Relaxed surfaces of Ba3ZnGe2 (Pnma)

Miller indices refer to the conventional cell with roughly a = 13.5 Å, b = 4.6 Å, c = 13.3 Å. A slab's termination, or an adsorbate's site, needn't be the most stable one. Unless it was free, the lattice is the bulk crystal's, which may come from another functional.

A (101) slab (24 Ba, 16 Ge and 8 Zn atoms), relaxed in r2SCAN+rVV10 with the first 26 atoms held:
48
Lattice="4.6303 0 0 0 18.5958 0 0 0 34.2818" pbc="T T F"
Zn 3.473 12.058 12.449
Zn 1.158 7.264 12.537
Ba 3.473 17.207 13.099
Ba 3.473 5.088 13.546
Ge 1.158 11.742 13.758
Ba 3.473 9.089 14.256
Ge 3.473 1.669 14.549
Zn 1.158 0.366 14.89
Ge 1.158 6.717 15.148
Ba 3.473 13.824 15.422
Ge 1.158 16.361 15.488
Ba 1.158 3.373 16.597
Ba 3.473 17.995 17.086
Ba 1.158 10.806 17.196
Ba 3.473 6.832 17.684
Ge 3.473 12.44 18.793
Ba 1.158 14.978 18.86
Ge 3.473 3.489 19.133
Zn 3.473 9.84 19.392
Ge 1.158 8.537 19.733
Ba 1.158 1.116 20.026
Ge 3.473 17.06 20.523
Ba 1.158 5.118 20.736
Ba 1.158 11.594 21.183
Zn 3.473 2.942 21.745
Zn 1.158 16.744 21.833
Ba 1.158 1.645 7.902
Ba 3.473 15.786 8.606
Ba 1.158 5.601 9.589
Ge 3.473 3.043 9.668
Zn 3.473 0.406 9.984
Ge 3.473 12.913 10.11
Ge 1.158 17.672 10.145
Ba 1.158 10.333 10.439
Ge 3.473 7.614 11.212
Ba 1.158 14.382 11.791
Ba 1.158 2.054 11.932
Ba 3.473 8.151 22.35
Ba 3.473 14.419 22.49
Ge 1.158 2.592 23.07
Ba 3.473 18.468 23.843
Ge 3.473 11.13 24.137
Ge 1.158 15.889 24.171
Zn 1.158 9.799 24.298
Ge 1.158 7.163 24.614
Ba 3.473 4.604 24.692
Ba 1.158 13.015 25.675
Ba 3.473 8.56 26.38

A (013) slab (48 Ba, 32 Ge and 16 Zn atoms), relaxed in r2SCAN+rVV10 with the first 48 atoms held:
96
Lattice="13.0202 0 0 0 19.2155 0 0 0 26.7677" pbc="T T F"
Ge 0.553 7.566 11.099
Ge 5.957 17.174 11.099
Ge 2.553 1.103 11.16
Ba 3.954 7.458 11.212
Ge 3.958 10.711 11.16
Ba 2.556 17.066 11.212
Ba 0.823 4.061 11.416
Zn 8.22 4.105 11.369
Ba 5.687 13.668 11.416
Zn 11.31 13.713 11.369
Ba 8.169 0.7 11.582
Ba 11.361 10.308 11.582
Ba 4.851 3.515 11.987
Ba 1.659 13.123 11.987
Zn 4.8 0.11 12.199
Ba 12.197 0.155 12.152
Zn 1.71 9.718 12.199
Ba 7.333 9.762 12.152
Ge 10.468 3.112 12.409
Ba 10.464 6.365 12.356
Ge 9.063 12.72 12.409
Ba 9.066 15.972 12.356
Ge 7.064 6.257 12.469
Ge 12.467 15.865 12.469
Ge 5.957 1.306 14.299
Ge 0.553 10.913 14.299
Ba 2.556 1.198 14.411
Ge 2.553 4.45 14.359
Ba 3.954 10.806 14.411
Ge 3.958 14.058 14.359
Ba 0.823 7.408 14.616
Zn 8.22 7.453 14.569
Ba 5.687 17.016 14.616
Zn 11.31 17.06 14.569
Ba 8.169 4.047 14.781
Ba 11.361 13.655 14.781
Ba 4.851 6.863 15.186
Ba 1.659 16.47 15.186
Zn 4.8 3.457 15.398
Ba 12.197 3.502 15.352
Zn 1.71 13.065 15.398
Ba 7.333 13.11 15.352
Ba 9.066 0.104 15.556
Ge 10.468 6.459 15.608
Ba 10.464 9.712 15.556
Ge 9.063 16.067 15.608
Ge 7.064 9.604 15.668
Ge 12.467 19.212 15.668
Ba 3.831 4.324 7.241
Ba 2.68 13.932 7.241
Ge 4.064 7.35 8.065
Ge 2.446 16.958 8.065
Ba 0.791 0.75 8.185
Ge 0.671 4.222 8.17
Ba 11.844 7.13 8.235
Ba 5.719 10.358 8.185
Ge 5.839 13.83 8.17
Ba 7.687 16.738 8.235
Zn 8.303 0.955 8.437
Zn 11.227 10.563 8.437
Ba 4.702 0.26 8.861
Zn 1.908 6.296 8.943
Ba 1.808 9.868 8.861
Zn 4.602 15.904 8.943
Ba 10.596 3.024 9.02
Ba 7.217 6.422 8.998
Ge 9.217 9.201 9.008
Ba 8.935 12.631 9.02
Ba 12.314 16.029 8.998
Ge 10.313 18.808 9.008
Ge 7.033 3.002 9.205
Ge 12.497 12.61 9.205
Ge 5.987 4.561 17.562
Ge 0.523 14.168 17.562
Ba 2.424 4.539 17.748
Ba 4.086 14.147 17.748
Ba 5.804 1.141 17.77
Zn 11.112 1.266 17.825
Ge 2.707 7.969 17.759
Ba 0.706 10.748 17.77
Zn 8.418 10.874 17.825
Ge 3.803 17.577 17.759
Ba 8.318 7.302 17.906
Ba 11.212 16.91 17.906
Zn 4.717 6.607 18.331
Zn 1.793 16.215 18.331
Ba 1.176 0.433 18.533
Ba 5.334 10.04 18.533
Ge 12.349 3.34 18.597
Ba 12.229 6.812 18.582
Ge 7.181 12.948 18.597
Ba 7.301 16.42 18.582
Ge 8.957 0.213 18.703
Ge 10.574 9.82 18.703
Ba 9.19 3.239 19.527
Ba 10.341 12.846 19.527

A (212) slab (48 Ba, 32 Ge and 16 Zn atoms), relaxed in r2SCAN+rVV10 with the first 46 atoms held:
96
Lattice="15.9776 0 0 -5.3674 15.2718 0 0 0 30.4992" pbc="T T F"
Ba 13.231 6.756 12.362
Ba 9.136 5.927 12.75
Zn 5.965 6.953 12.841
Zn 7.142 14.542 12.758
Ge 2.492 1.633 13.023
Ge 1.437 11.692 12.979
Ba 11.209 2.396 13.185
Ba 4.582 10.05 13.217
Ba -0.124 14.852 13.173
Ge 7.797 8.847 13.263
Ba 1.147 4.551 13.532
Ba 3.971 14.095 13.686
Ba 15.255 0.977 14.034
Ba 5.242 3.793 14.046
Ba 0.536 8.595 14.002
Ge -2.679 9.799 13.956
Ge 7.994 1.741 14.195
Ge 3.681 6.953 14.24
Zn -0.847 11.692 14.378
Zn 13.954 4.103 14.461
Ba -4.017 12.719 14.469
Ba 7.865 11.89 14.857
Ge 11.67 5.306 15.177
Ge 6.742 15.204 15.323
Ba 10.548 8.62 15.642
Zn 9.826 1.135 16.038
Ba 6.452 7.791 16.031
Zn 3.282 8.818 16.121
Ge -0.192 3.497 16.304
Ge -1.246 13.557 16.259
Ba 2.559 1.445 16.453
Ba 8.525 4.261 16.466
Ge 5.113 10.711 16.544
Ba 1.898 11.915 16.497
Ba -1.537 6.415 16.813
Ba 6.655 0.687 16.967
Ge 10.615 11.663 17.236
Ba 12.571 2.842 17.314
Ba 2.559 5.658 17.326
Ba -2.148 10.46 17.282
Ge 5.31 3.605 17.476
Ge 0.997 8.818 17.521
Zn 11.27 5.968 17.741
Zn -3.531 13.557 17.658
Ba 9.277 14.583 17.749
Ba 5.181 13.754 18.137
Ba 1.775 8.961 7.954
Zn 3.043 0.344 8.384
Ge 0.972 1.928 8.782
Ba -0.601 4.901 9.266
Zn 8.642 5.415 9.808
Ba 7.029 8.219 9.819
Ge -0.541 14.577 9.772
Ba 13.713 0.95 9.898
Ge 4.089 9.96 9.858
Ba 2.534 13.033 9.992
Ge 10.325 7.131 10.055
Ba 6.755 12.323 10.129
Ba 4.028 2.607 10.178
Ge 0.252 7.861 10.548
Ba 8.063 1.964 10.75
Ba 3.343 6.654 10.889
Ba -3.804 14.449 10.858
Ge 5.3 15.022 10.909
Ge 6.352 5.055 10.95
Ba -1.215 10.858 10.997
Zn 1.899 9.821 11.134
Zn 0.733 2.366 11.223
Ba 10.356 10.036 11.607
Ge 14.363 3.472 11.991
Ge 9.262 13.368 12.072
Ge 9.15 7.142 18.427
Ge 9.417 1.766 18.508
Ba 8.057 10.473 18.893
Zn 7.069 2.872 19.276
Zn 0.536 10.689 19.365
Ge 1.45 0.183 19.549
Ba 3.649 9.652 19.502
Ge 13.112 5.488 19.59
Ba 6.238 6.061 19.642
Ba -0.909 13.856 19.611
Ba -0.261 3.274 19.75
Ge 2.182 12.649 19.951
Ba 3.774 2.631 20.321
Ba 11.658 8.187 20.37
Ge 8.087 13.379 20.444
Ba -0.1 7.476 20.507
Ba 10.067 4.288 20.601
Ge -1.655 10.55 20.641
Ge 2.976 5.933 20.727
Ba 11.383 12.291 20.68
Zn 9.77 15.095 20.692
Ba 8.403 0.337 21.233
Ge 6.83 3.31 21.718
Zn 4.759 4.894 22.115
Ba 0.659 11.549 22.545

A (113) slab (48 Ba, 32 Ge and 16 Zn atoms), relaxed in r2SCAN+rVV10 with the first 40 atoms held:
96
Lattice="13.819 0 0 -4.6544 18.6433 0 0 0 28.6261" pbc="T T F"
Ge 3.94 3.983 12.003
Ge 10.074 6.863 12.227
Ba 7.214 8.975 12.167
Ge 4.272 10.727 12.422
Ba 3.5 13.887 12.372
Ba 11.104 3.507 12.599
Ba 7.144 4.894 12.705
Ge 13.509 1.059 12.762
Ge 7.923 1.736 12.757
Ba 9.634 16.545 12.814
Ba 5.674 17.931 12.921
Ba -0.541 7.552 13.148
Ge -1.313 10.712 13.098
Ge 6.704 14.575 13.293
Ba 9.564 12.464 13.352
Ge -0.981 17.456 13.516
Zn 10.388 9.159 13.571
Ba -0.46 13.973 13.759
Ba 1.08 3.893 14.114
Zn 1.808 0.564 14.308
Zn 4.254 5.293 14.318
Ba 4.982 1.965 14.512
Ba 1.867 10.528 14.867
Ge 2.389 7.045 15.11
Zn 4.839 15.342 15.056
Ge 8.522 9.926 15.333
Ba 5.662 12.038 15.274
Ge 2.721 13.79 15.528
Ba 1.949 16.949 15.479
Ba 9.552 6.57 15.706
Ba 5.592 7.956 15.812
Ba 12.737 0.964 15.921
Ge 11.958 4.122 15.869
Ge 6.372 4.798 15.864
Ba 8.777 2.351 16.027
Ge -2.865 13.774 16.205
Ba -2.093 10.615 16.254
Ge 5.153 17.638 16.4
Ba 8.013 15.526 16.459
Ge 2.122 1.875 16.623
Ba -0.455 16.777 8.077
Zn 2.867 17.958 8.63
Ba 5.044 4.373 8.939
Ba 0.768 4.864 8.901
Ba 9.317 6.197 8.945
Ge 5.56 0.962 9.024
Zn 7.874 9.333 9.12
Ba 4.96 10.515 9.164
Ge 6.281 7.436 9.298
Ge 11.677 3.861 9.423
Ba -2.673 13.509 9.369
Ba 12.686 0.512 9.492
Ba 8.881 1.95 9.516
Ge -3.45 16.585 9.656
Ge 4.92 17.363 9.726
Ba 7.214 14.945 9.854
Ge 0.272 7.728 10.09
Ge 8.16 11.626 10.112
Ba 11.198 9.467 10.361
Zn 12.128 6.108 10.512
Ge 0.327 14.414 10.533
Ba 0.955 11.038 10.767
Ba 2.624 0.949 10.962
Zn -1.375 16.117 11.236
Zn 5.931 2.139 11.265
Ba 1.864 17.402 11.614
Ba 3.336 7.362 11.66
Zn 6.327 12.252 11.897
Zn 8.899 12.249 16.729
Ba -0.457 7.1 17.012
Ba -1.928 17.14 16.966
Zn 0.131 3.719 17.361
Zn 2.783 8.384 17.39
Ba 3.438 4.909 17.664
Ba 0.452 13.463 17.86
Ge 1.08 10.088 18.093
Zn 3.098 18.393 18.114
Ba 4.028 15.034 18.266
Ge 7.067 12.875 18.514
Ge 1.135 16.773 18.536
Ba 8.013 9.556 18.772
Ge 10.307 7.138 18.901
Ge 4.857 7.916 18.97
Ba 11 3.908 19.11
Ba 7.195 5.346 19.135
Ge 8.204 1.997 19.203
Ba 4.08 10.992 19.257
Ge 8.945 17.065 19.329
Ba 10.267 13.986 19.462
Zn 7.353 15.168 19.506
Ge 0.502 4.896 19.602
Ba 5.293 0.994 19.725
Ba 1.018 1.485 19.687
Ba 5.909 18.304 19.681
Zn -1.46 6.543 19.996
Ba 1.863 7.725 20.549

A (210) slab (36 Ba, 24 Ge and 12 Zn atoms), relaxed in r2SCAN+rVV10 with the first 28 atoms held:
72
Lattice="13.277 0 0 0 15.9776 0 0 0 27.1563" pbc="T T F"
Ba 5.812 0.598 11.673
Ba 7.465 4.644 11.71
Ba 0.826 8.587 11.673
Ba 12.451 12.633 11.71
Ge 13.034 5.372 12.228
Ge 6.881 13.361 12.228
Ge 9.01 1.5 12.314
Ge 10.905 9.488 12.314
Ba 4.111 6.514 13.04
Ba 2.528 14.503 13.04
Ba 1.615 2.621 13.112
Ba 5.023 10.61 13.112
Zn 11.597 7.204 13.53
Zn 8.319 15.193 13.53
Zn 4.958 3.344 13.626
Zn 1.68 11.333 13.626
Ba 8.254 7.927 14.045
Ba 11.662 15.916 14.045
Ba 10.749 4.034 14.117
Ba 9.166 12.023 14.117
Ge 4.267 1.06 14.842
Ge 2.372 9.048 14.842
Ge 6.396 5.176 14.929
Ge 0.243 13.164 14.929
Ba 0.826 5.904 15.446
Ba 5.812 13.892 15.446
Ba 7.465 1.961 15.483
Ba 12.451 9.949 15.483
Ba 0.571 11.301 7.592
Ba 12.472 14.997 8.035
Ge 6.404 0.539 8.486
Ge 0.241 8.334 8.589
Ba 3.012 1.157 8.751
Ge 11.015 12.233 8.807
Ba 3.697 9.122 8.97
Ba 1.541 5.339 9.35
Zn 5.924 2.772 9.382
Ba 5.043 13.304 9.401
Ge 8.346 2.016 9.67
Zn 11.815 10.013 9.683
Zn 1.804 13.945 9.823
Ba 10.932 6.901 10.041
Ba 8.909 14.773 10.003
Zn 4.833 6.121 10.067
Ba 8.457 10.506 10.289
Ba 11.544 2.434 10.424
Ge 0.506 0.047 10.847
Ge 6.215 8.015 10.941
Ge 4.232 3.751 10.976
Ge 2.482 11.754 11.047
Ge 9.12 14.772 16.109
Ge 12.854 2.533 16.215
Ge 10.87 6.797 16.18
Ge 7.145 10.501 16.309
Ba 4.906 8.114 16.732
Ba 1.818 0.042 16.867
Ba 4.294 3.647 17.116
Zn 11.472 4.427 17.089
Ba 2.27 11.753 17.153
Zn 8.442 12.581 17.334
Zn 5.177 0.535 17.473
Ge 1.708 8.532 17.486
Ba 8.179 5.209 17.806
Zn 12.563 7.776 17.775
Ba 11.682 13.221 17.755
Ba 10.336 1.426 18.187
Ge 4.376 14.292 18.35
Ba 9.651 9.391 18.405
Ge 6.88 2.214 18.568
Ge 13.043 10.009 18.67
Ba 5.833 11.528 19.121
Ba 7.209 15.224 19.564

A (310) slab (48 Ba, 32 Ge and 16 Zn atoms), relaxed in r2SCAN+rVV10 with the first 36 atoms held:
96
Lattice="13.277 0 0 0 19.039 0 0 0 29.4913" pbc="T T F"
Ge 13.034 3.664 12.65
Ba 0.826 6.925 12.744
Ba 9.166 13.186 12.653
Zn 8.319 16.41 12.707
Ge 2.372 10.127 12.774
Ba 1.615 0.792 12.971
Ba 11.662 17.016 13.354
Zn 4.958 1.399 13.618
Ge 10.905 7.681 13.55
Ba 12.451 10.883 13.581
Ba 4.111 4.622 13.672
Ge 0.243 14.144 13.675
Ba 10.749 1.977 14.236
Ge 6.881 11.494 14.233
Zn 11.597 5.201 14.29
Ba 5.812 14.755 14.327
Ge 4.267 17.958 14.358
Ba 5.023 8.622 14.554
Ba 8.254 5.808 14.937
Ge 9.01 15.512 15.134
Zn 1.68 9.229 15.201
Ba 7.465 18.714 15.164
Ge 6.396 2.936 15.258
Ba 2.528 12.453 15.255
Ge 13.034 0.286 15.816
Ba 9.166 9.808 15.819
Ba 0.826 3.547 15.91
Ge 2.372 6.749 15.941
Zn 8.319 13.032 15.873
Ba 1.615 16.453 16.138
Ba 11.662 13.638 16.52
Ge 10.905 4.303 16.717
Ba 12.451 7.505 16.748
Ba 4.111 1.244 16.839
Ge 0.243 10.766 16.841
Zn 4.958 17.059 16.785
Ba 6.361 2.709 7.982
Ge 6.308 18.459 8.204
Ba 5.065 15.212 8.45
Ba 3.126 0.25 8.546
Ba 0.404 10.563 8.998
Ge 9.233 2.877 9.265
Zn 1.744 15.729 9.255
Ba 8.791 16.599 9.255
Ge 0.384 7.366 9.632
Zn 8.22 0.68 9.657
Ge 2.439 13.351 9.684
Ba 1.514 4.211 9.898
Ba 3.545 8.23 10.143
Ba 11.628 1.042 10.29
Ge 0.773 17.674 10.271
Ba 12.466 14.143 10.518
Ba 10.907 5.484 10.634
Zn 4.944 4.809 10.661
Ge 10.988 11.061 10.686
Ge 4.244 2.403 11.047
Zn 11.887 8.727 11.004
Ge 6.731 14.957 11.175
Ba 5.729 18.222 11.343
Ba 5.084 11.991 11.404
Ba 8.514 9.055 11.722
Ge 5.995 6.662 11.826
Ba 7.533 3.153 12.025
Zn 1.687 12.481 12.011
Ge 9.094 18.693 11.952
Ba 2.722 15.756 12.224
Ba 10.555 17.713 17.267
Zn 11.59 1.949 17.48
Ba 5.744 11.277 17.466
Ge 4.183 14.776 17.539
Ge 7.282 7.768 17.666
Ba 4.763 5.375 17.769
Ba 8.193 2.439 18.087
Ba 7.548 15.247 18.148
Ge 6.546 18.512 18.316
Ge 9.033 12.027 18.444
Zn 1.39 5.703 18.487
Ge 2.289 3.369 18.806
Zn 8.333 9.621 18.83
Ba 2.37 8.946 18.857
Ba 0.811 0.287 18.973
Ba 1.649 13.388 19.201
Ge 12.504 15.795 19.22
Ba 9.732 6.2 19.348
Ba 11.763 10.219 19.593
Ge 10.838 1.079 19.808
Zn 5.057 13.75 19.834
Ge 12.893 7.064 19.859
Ge 4.044 11.553 20.226
Ba 4.486 16.87 20.236
Zn 11.533 17.74 20.236
Ba 12.873 3.867 20.493
Ba 10.151 14.18 20.945
Ba 8.212 18.257 21.041
Ge 6.969 15.01 21.287
Ba 6.916 11.721 21.509

A (100) slab (12 Ba, 8 Ge and 4 Zn atoms), relaxed in r2SCAN+rVV10 with the first 10 atoms held:
24
Lattice="4.6303 0 0 0 13.277 0 0 0 27.7135" pbc="T T F"
Ge 1.158 6.396 11.304
Zn 3.473 11.597 12.147
Ba 1.158 0.826 12.198
Ba 3.473 8.254 13.034
Ge 1.158 10.905 13.303
Ge 3.473 2.372 14.41
Ba 1.158 5.023 14.68
Ba 3.473 12.451 15.516
Zn 1.158 1.68 15.567
Ge 3.473 6.881 16.409
Ba 1.158 1.156 8.084
Ge 3.473 3.518 8.369
Ba 3.473 6.776 8.985
Zn 1.158 4.331 9.2
Ge 3.473 12.771 9.935
Ba 1.158 10.532 9.954
Ba 3.473 4.125 11.579
Ba 1.158 9.152 16.135
Ge 1.158 0.506 17.778
Ba 3.473 2.745 17.759
Zn 3.473 8.946 18.514
Ba 1.158 6.501 18.729
Ge 1.158 9.759 19.344
Ba 3.473 12.121 19.63

A (212) slab (48 Ba, 32 Ge and 16 Zn atoms), relaxed in r2SCAN+rVV10 with the first 46 atoms held:
96
Lattice="15.9776 0 0 -5.3674 15.2718 0 0 0 30.4992" pbc="T T F"
Ba -0.063 4.891 12.362
Ba 11.819 4.062 12.75
Zn 8.649 5.089 12.841
Zn 9.826 12.677 12.758
Ge 4.121 9.828 12.979
Ge -0.192 15.04 13.023
Ba 13.892 0.532 13.185
Ba 7.266 8.186 13.217
Ba 2.559 12.988 13.173
Ge 10.481 6.982 13.263
Ba 3.831 2.686 13.532
Ba 6.655 12.23 13.686
Ba 7.926 1.928 14.046
Ba 3.22 6.731 14.002
Ge 0.005 7.934 13.956
Ba -3.407 14.385 14.034
Ge 6.365 5.088 14.24
Ge 5.31 15.148 14.195
Zn 1.837 9.828 14.378
Zn 0.66 2.239 14.461
Ba -1.334 10.854 14.469
Ba 10.548 10.025 14.857
Ge 14.354 3.441 15.177
Ge 9.426 13.34 15.323
Ba 13.231 6.756 15.642
Ba 9.136 5.927 16.031
Zn 7.142 14.542 16.038
Zn 5.965 6.953 16.121
Ge 2.492 1.633 16.304
Ge 1.437 11.692 16.259
Ba 11.209 2.396 16.466
Ge 7.797 8.847 16.544
Ba 4.582 10.05 16.497
Ba -0.124 14.852 16.453
Ba 1.147 4.551 16.813
Ba 3.971 14.095 16.967
Ge -2.679 9.799 17.236
Ba 15.255 0.977 17.314
Ba 5.242 3.793 17.326
Ba 0.536 8.595 17.282
Ge 7.994 1.741 17.476
Ge 3.681 6.953 17.521
Zn 13.954 4.103 17.741
Zn -0.847 11.692 17.658
Ba -4.017 12.719 17.749
Ba 7.865 11.89 18.137
Zn 0.486 13.904 8.396
Ge 3.729 0.066 8.76
Ba 2.306 3.116 9.268
Ba 14.262 1.62 9.379
Zn 11.225 3.355 9.828
Ge 2.304 13.008 9.808
Ge 13.281 4.637 9.936
Ba 9.864 6.381 9.934
Ba 5.115 11.055 9.864
Ba -4.583 13.984 9.913
Ge 6.943 8.246 10.02
Ba 9.289 10.602 10.042
Ba 6.659 0.93 10.229
Ba 6.114 5.095 10.318
Ge 8.054 13.519 10.759
Ba 5.119 15.248 10.81
Ge 3.054 5.799 10.892
Ba -0.87 12.543 10.896
Ge 8.994 3.26 10.98
Ba 1.583 8.76 11.016
Zn 4.683 7.857 11.098
Zn 3.428 0.459 11.216
Ba 13.07 8.203 11.669
Ge 1 1.518 11.885
Ge -4.007 11.446 12.051
Ge 11.809 5.335 18.448
Ge 6.802 15.263 18.614
Ba 10.71 8.578 18.83
Zn 9.742 1.05 19.284
Zn 3.119 8.924 19.401
Ba 6.219 8.021 19.483
Ge -1.192 13.521 19.52
Ba 8.672 4.237 19.603
Ge 4.748 10.982 19.607
Ba 2.683 1.532 19.689
Ge -0.252 3.262 19.74
Ba 1.688 11.686 20.181
Ba 6.511 0.579 20.271
Ba -1.487 6.179 20.457
Ge 0.859 8.535 20.479
Ba 12.385 2.796 20.586
Ba 2.687 5.726 20.635
Ba -2.062 10.399 20.565
Ge 10.499 12.144 20.563
Ge 5.498 3.773 20.691
Zn -3.423 13.425 20.671
Ba 9.518 15.161 21.121
Ba 5.496 13.665 21.231
Ge 9.44 1.443 21.74
Zn 7.316 2.877 22.103
